Relaxed surfaces of W2Te3Se (Pmn21)

Miller indices refer to the conventional cell with roughly a = 3.4 Å, b = 6.3 Å, c = 13.8 Å. A slab's termination, or an adsorbate's site, needn't be the most stable one. Unless it was free, the lattice is the bulk crystal's, which may come from another functional.

A (001) slab (2 Se, 6 Te and 4 W atoms), relaxed in r2SCAN+rVV10 with the first 4 atoms held:
12
Lattice="3.4307 0 0 0 6.2557 0 0 0 25.7363" pbc="T T F"
Te 1.715 2.437 10.707
Te 0 5.622 11.308
Se 0 1.647 14.428
Te 1.715 4.71 14.779
Se 1.715 4.613 7.373
Te 0 1.544 7.704
W 0 4.018 9.12
W 1.715 6.238 9.324
W 1.715 2.239 16.18
W 0 0.023 16.383
Te 0 3.821 17.76
Te 1.715 0.637 18.367
